Relaxed structures from a DFT study of the gas-phase ligand exchange Ga(C2H5)3 + AlH3 → GaH(C2H5)2 + AlH2(C2H5)

They can include metastable forms and fragments. Learned potentials proposed many of the starting structures.

A free molecule (4 C, 1 Ga and 11 H atoms, singlet), relaxed in ωB97X-D3(BJ):
16
pbc="F F F"
Ga -0.381 -0.711 -0.68
C 1.137 -1.714 0.083
H 1.793 -2.02 -0.752
H 0.746 -2.664 0.492
C 1.935 -0.952 1.148
H 2.777 -1.543 1.547
H 1.301 -0.67 2.005
H 2.356 -0.016 0.746
C -0.761 1.131 -0.084
H -0.87 1.109 1.016
H 0.153 1.729 -0.258
C -1.976 1.797 -0.738
H -2.901 1.229 -0.544
H -2.141 2.825 -0.372
H -1.866 1.854 -1.833
H -1.301 -1.383 -1.775

The products' complex (1 Al, 6 C, 1 Ga and 18 H atoms, singlet), relaxed in ωB97X-D3(BJ):
26
pbc="F F F"
Ga 1.195 -0.241 0.328
C -1.787 0.772 -1.801
H -1.841 1.498 -2.632
H -1.34 -0.141 -2.234
C -3.202 0.468 -1.28
H -3.871 0.086 -2.071
H -3.684 1.366 -0.858
H -3.185 -0.291 -0.479
C 0.979 -1.922 -0.68
H 1.857 -2.561 -0.488
H 0.999 -1.691 -1.758
C -0.312 -2.671 -0.324
H -1.205 -2.064 -0.544
H -0.411 -3.615 -0.887
H -0.354 -2.927 0.748
C 2.442 0.314 1.74
H 3.47 0.216 1.35
H 2.368 -0.414 2.567
C 2.192 1.737 2.25
H 1.176 1.846 2.664
H 2.285 2.479 1.44
H 2.902 2.026 3.043
Al -0.602 1.465 -0.409
H -0.701 2.885 0.287
H -0.426 0.253 0.824
H 1.055 1.125 -0.794

An intermediate (1 Al, 6 C, 1 Ga and 18 H atoms, singlet), relaxed in ωB97X-D3(BJ):
26
pbc="F F F"
Ga 0.124 0.723 -0.29
C -1.108 0.63 -1.822
H -1.094 1.621 -2.309
H -0.697 -0.068 -2.571
C -2.544 0.242 -1.45
H -2.983 0.963 -0.741
H -3.206 0.203 -2.331
H -2.588 -0.744 -0.962
C 1.846 1.666 -0.128
H 1.672 2.733 -0.352
H 2.511 1.301 -0.931
C 2.521 1.512 1.239
H 3.488 2.04 1.289
H 1.887 1.907 2.049
H 2.717 0.455 1.482
C 0.461 -1.362 0.441
H 1.442 -1.161 -0.027
H 0.82 -1.818 1.39
C -0.298 -2.425 -0.367
H -1.251 -2.691 0.114
H 0.292 -3.35 -0.475
H -0.535 -2.068 -1.379
Al -0.692 -0.343 1.9
H -0.849 1.174 1.094
H -2.102 -1.062 1.931
H 0.167 -0.078 3.206

An intermediate (1 Al, 6 C, 1 Ga and 18 H atoms, singlet), relaxed in ωB97X-D3(BJ):
26
pbc="F F F"
Ga 0.606 0.209 0.226
C 1.413 -1.466 -0.412
H 1.746 -1.309 -1.453
H 2.336 -1.638 0.169
C 0.492 -2.688 -0.321
H 0.167 -2.874 0.715
H 0.983 -3.607 -0.684
H -0.423 -2.551 -0.919
C 1.272 2.054 0.087
H 0.552 2.729 0.579
H 1.284 2.342 -0.979
C 2.671 2.224 0.696
H 2.68 1.969 1.769
H 3.411 1.572 0.203
H 3.04 3.26 0.608
C -1.483 0.421 -0.641
H -0.784 0.245 -1.481
H -1.665 1.507 -0.652
C -2.781 -0.329 -1.033
H -3.159 0.019 -2.008
H -2.619 -1.415 -1.093
H -3.597 -0.168 -0.306
Al -1.666 -0.073 1.389
H -2.365 1.17 2.082
H -2.128 -1.569 1.624
H 0.017 -0.037 1.837

An intermediate (1 Al, 6 C, 1 Ga and 18 H atoms, singlet), relaxed in ωB97X-D3(BJ):
26
pbc="F F F"
Ga 0.958 0.023 0.17
C 1.669 -1.579 -0.721
H 1.965 -1.291 -1.745
H 2.608 -1.858 -0.211
C 0.708 -2.772 -0.755
H 1.147 -3.645 -1.267
H -0.228 -2.524 -1.28
H 0.424 -3.093 0.26
C -1.149 0.42 -0.619
H -0.478 0.306 -1.492
H -1.272 1.507 -0.497
C -2.496 -0.206 -1.062
H -2.394 -1.281 -1.269
H -3.282 -0.102 -0.293
H -2.881 0.287 -1.969
C 1.669 1.854 0.264
H 1.57 2.308 -0.738
H 2.755 1.791 0.453
C 0.994 2.734 1.322
H 1.112 2.312 2.333
H 1.409 3.755 1.341
H -0.09 2.827 1.146
Al -1.314 -0.337 1.326
H -1.983 0.805 2.197
H -1.801 -1.843 1.363
H 0.378 -0.4 1.746
